Relaxed surfaces of BeSiAsP (Cc)

Miller indices refer to the conventional cell with roughly a = 7.4 Å, b = 7.4 Å, c = 6.4 Å, beta = 125.2°. A slab's termination, or an adsorbate's site, needn't be the most stable one. Unless it was free, the lattice is the bulk crystal's, which may come from another functional.

A (010) slab (6 As, 6 Be, 6 P and 6 Si atoms), relaxed in r2SCAN:
24
Lattice="6.3718 0 0 -2.1108 6.0371 0 0 0 23.2444" pbc="T T F"
P 3.089 2.169 6.797
As -1.113 5.289 6.828
Be 3.008 0.151 7.439
Si 4.936 3.051 7.395
Be 2.241 2.975 8.696
P 2.14 5.147 8.813
As 0.114 2.239 8.901
Si 4.268 5.928 8.859
As 3.253 2.224 10.608
P -1.063 5.169 10.739
Si 1.078 5.905 10.677
Be -0.998 2.994 10.772
P -0.007 2.15 12.505
Be -2.053 6.013 12.473
Si 2.134 2.887 12.567
As 2.197 5.242 12.637
As -0.942 5.257 14.343
P 3.195 2.129 14.431
Si 5.324 2.909 14.386
Be 1.185 5.994 14.548
Si 5.992 0.032 15.849
Be 1.952 3.17 15.806
As -0.058 2.271 16.416
P 2.033 5.188 16.447

A (010) slab (6 As, 6 Be, 6 P and 6 Si atoms), relaxed in r2SCAN:
24
Lattice="6.3718 0 0 -2.1108 6.0371 0 0 0 23.2355" pbc="T T F"
As 2.069 5.305 6.715
P -0.043 2.202 6.932
Be 6.1 0.109 7.399
Si 1.891 3.19 7.443
Si 5.303 2.903 8.792
As -0.977 5.246 8.818
Be 1.167 5.933 8.803
P 3.199 2.087 8.855
Be 2.163 2.965 10.624
P 2.142 5.152 10.604
As 0.04 2.233 10.774
Si 4.269 5.914 10.777
As 3.226 2.233 12.461
Si 1.083 5.914 12.458
Be -1.023 2.965 12.612
P -1.044 5.152 12.631
P 0.013 2.087 14.38
Si 2.117 2.903 14.443
As 2.209 5.246 14.418
Be -2.019 5.933 14.432
Be 2.914 0.109 15.836
Si 5.077 3.19 15.792
P 3.143 2.202 16.304
As -1.117 5.305 16.521

A (20-1) slab (6 As, 6 Be, 6 P and 6 Si atoms), relaxed in r2SCAN with the first 8 atoms held:
24
Lattice="6.3838 0 0 -2.1066 6.0262 0 0 0 23.2294" pbc="T T F"
Si 0.499 0.727 10.641
P 4.764 4.489 10.635
As 2.691 1.567 10.747
Be 2.696 3.823 10.74
Si -0.512 3.813 12.488
P 1.622 4.571 12.482
Be 3.675 0.718 12.587
As 5.803 1.467 12.595
As -1.402 4.514 6.714
P 2.725 1.466 6.905
Be 0.795 0.597 7.413
Si 3.046 3.614 7.379
Si 3.747 0.785 8.772
P -0.512 1.559 8.787
Be -0.628 3.739 8.815
As 1.52 4.475 8.883
P 2.555 1.489 14.359
Si 2.612 3.754 14.363
As -1.581 4.601 14.428
Be 0.482 0.816 14.51
Si 4.053 0.665 15.773
Be -0.322 3.509 15.836
P -0.465 1.496 16.412
As 1.655 4.454 16.393

A (22-3) slab (12 As, 12 Be, 12 P and 12 Si atoms), relaxed in r2SCAN with the first 16 atoms held:
48
Lattice="5.2252 0 0 0.0283 14.7721 0 0 0 23.1993" pbc="T T F"
P 0.708 0.522 10.623
Si 2.039 13.442 10.629
Be 1.936 2.321 10.67
P 0.783 4.167 10.671
Be 2.026 5.955 10.729
As 0.722 7.796 10.735
Si 2.092 9.706 10.671
As 0.639 11.553 10.672
Si 4.69 0.467 12.512
As 3.237 2.313 12.513
Si 4.638 4.202 12.47
P 3.335 6.054 12.464
Be 4.563 7.854 12.512
P 3.41 9.699 12.512
Be 4.653 11.488 12.57
As 3.348 13.329 12.577
As 0.592 11.489 6.747
As 0.548 0.477 6.762
P 0.62 4.219 6.882
P 0.666 7.891 6.856
Si 1.678 2.373 7.426
Be 1.639 6.087 7.352
Be 1.708 9.652 7.407
Si 1.698 13.312 7.4
Si 4.716 7.925 8.699
Si 4.691 4.229 8.819
As 3.259 6.063 8.822
P 3.362 9.767 8.775
Be 4.602 11.546 8.767
P 3.421 13.392 8.825
Be 4.63 0.4 8.86
As 3.396 2.255 8.917
Si 2.047 9.694 14.335
P 0.803 11.602 14.277
P 0.796 0.471 14.357
As 0.749 4.08 14.433
Si 2.162 5.98 14.442
As 0.667 7.816 14.355
Be 1.97 13.411 14.379
Be 2.066 2.25 14.463
Si 4.265 0.615 15.741
Si 4.376 11.545 15.718
Be 4.247 4.166 15.83
Be 4.307 7.732 15.843
P 3.274 5.974 16.325
P 3.221 2.352 16.376
As 3.235 9.662 16.39
As 3.231 13.423 16.409

A (110) slab (12 As, 12 Be, 12 P and 12 Si atoms), relaxed in r2SCAN with the first 18 atoms held:
48
Lattice="6.3718 0 0 -2.1108 9.5423 0 0 0 27.9059" pbc="T T F"
As 3.193 3.629 11.615
As -1.049 8.4 11.615
Be 5.314 4.007 12.273
Be 1.072 8.779 12.273
P -0.059 2.128 12.723
P 2.072 6.899 12.723
Si 2.07 2.539 13.368
Si 4.201 7.31 13.368
P 3.127 0.623 13.953
P -1.114 5.394 13.953
Si 5.256 1.173 14.484
Si 1.015 5.944 14.484
As 2.137 4.009 15.202
As 4.268 8.78 15.202
Be 4.258 4.578 15.705
Be 0.017 9.349 15.705
As 5.323 2.677 16.291
As 1.082 7.448 16.291
As 0.747 5.3 7.043
P 4.037 3.137 7.926
Be 2.797 4.907 7.995
P 0.228 7.585 8.048
Be -1.614 9.232 8.097
Si -0.223 3.682 8.611
Si 2.497 8.401 8.626
P 0.909 1.635 9.109
P 3.259 6.416 9.374
Si 3.084 2.163 9.713
Si -0.947 6.824 9.893
As 4.191 0.231 10.509
As 0.069 4.884 10.612
Be -0.043 0.816 10.973
Be 2.175 5.523 11.06
Be 3.208 7.812 16.927
Be 1.089 3.104 16.964
P 2.008 1.18 17.351
P 4.244 5.932 17.36
Si 4.097 1.63 18.04
Si -0.049 6.385 18.068
P 3.066 9.257 18.557
P 1.16 4.521 18.767
Si 0.822 0.607 19.218
Si 3.4 5.022 19.233
Be 0.125 2.872 19.684
As -0.301 7.92 19.938
As 4.285 2.939 19.984
Be 2.256 8 20.058
As 3.89 6.702 20.934

A (221) slab (12 As, 12 Be, 12 P and 12 Si atoms), relaxed in r2SCAN with the first 16 atoms held:
48
Lattice="5.2252 0 0 0.0294 14.7313 0 0 0 23.2239" pbc="T T F"
P 0.708 4.983 10.633
Si 4.638 10.513 10.639
As 0.61 1.349 10.681
Be 4.625 3.248 10.739
Si 4.69 6.872 10.681
P 0.783 8.713 10.681
As 0.722 12.461 10.744
Be 4.563 14.237 10.68
Si 2.063 1.355 12.527
P 3.381 3.196 12.527
Si 2.011 4.996 12.485
Be 1.936 8.72 12.526
As 3.238 10.563 12.527
P 3.336 14.197 12.48
As 3.32 6.944 12.591
Be 2.027 12.462 12.585
As 0.893 8.756 6.735
P 0.845 5.023 6.832
As 0.794 12.401 6.778
P 0.78 1.319 6.884
Si 5.024 6.92 7.367
Be 4.944 10.557 7.387
Be 4.952 14.228 7.416
Si 5.015 3.201 7.456
Si 2.009 12.383 8.729
Si 2.004 1.253 8.779
Be 1.933 5.032 8.814
As 3.219 6.877 8.825
Be 1.992 8.781 8.837
P 3.317 10.501 8.779
P 3.386 14.2 8.837
As 3.255 3.247 8.908
P 0.652 8.671 14.313
Be 4.498 3.201 14.418
As 0.588 5.039 14.379
Be 4.622 6.935 14.449
Si 4.677 10.602 14.401
P 0.754 12.429 14.362
Si 4.565 14.22 14.436
As 0.674 1.429 14.457
Si 2.348 8.658 15.715
Si 2.423 4.928 15.798
Be 2.285 12.464 15.804
Be 2.377 1.401 15.875
P 3.459 3.179 16.409
P 3.417 6.851 16.362
As 3.418 10.58 16.414
As 3.413 14.242 16.428

A (110) slab (12 As, 12 Be, 12 P and 12 Si atoms), relaxed in r2SCAN with the first 22 atoms held:
48
Lattice="6.3718 0 0 -2.1108 9.5423 0 0 0 28.5634" pbc="T T F"
As 3.193 3.629 11.615
As -1.049 8.4 11.615
Be 5.314 4.007 12.273
Be 1.072 8.779 12.273
P -0.059 2.128 12.723
P 2.072 6.899 12.723
Si 2.07 2.539 13.368
Si 4.201 7.31 13.368
P 3.127 0.623 13.953
P -1.114 5.394 13.953
Si 5.256 1.173 14.484
Si 1.015 5.944 14.484
As 2.137 4.009 15.202
As 4.268 8.78 15.202
Be 4.258 4.578 15.705
Be 0.017 9.349 15.705
As 5.323 2.677 16.291
As 1.082 7.448 16.291
Be 1.072 3.056 16.948
Be 3.203 7.827 16.948
P 2.072 1.176 17.398
P 4.202 5.947 17.398
As 0.837 5.076 7.103
P 0.15 7.235 7.922
P 4.117 3.075 7.958
Be 2.861 4.78 7.991
Si -0.155 3.581 8.712
P 0.921 1.616 9.102
Si 1.866 7.99 9.091
P 3.273 6.347 9.314
Si 2.993 2.206 9.691
Si -0.986 6.831 9.883
As 4.203 0.277 10.462
As 0.024 4.906 10.633
Be 0.03 0.815 10.931
Be 2.119 5.505 11.076
Si 4.158 1.612 18.068
Si -0.054 6.389 18.071
P 3.174 9.252 18.589
P 1.083 4.454 18.67
Si 0.896 0.648 19.24
Si 3.251 4.951 19.241
Be 0.082 2.883 19.703
As 0.002 8.107 19.896
As 4.249 2.915 20.014
Be 2.237 8.028 20.035
Be 4.784 7.083 20.827
As 2.933 6.259 21.203
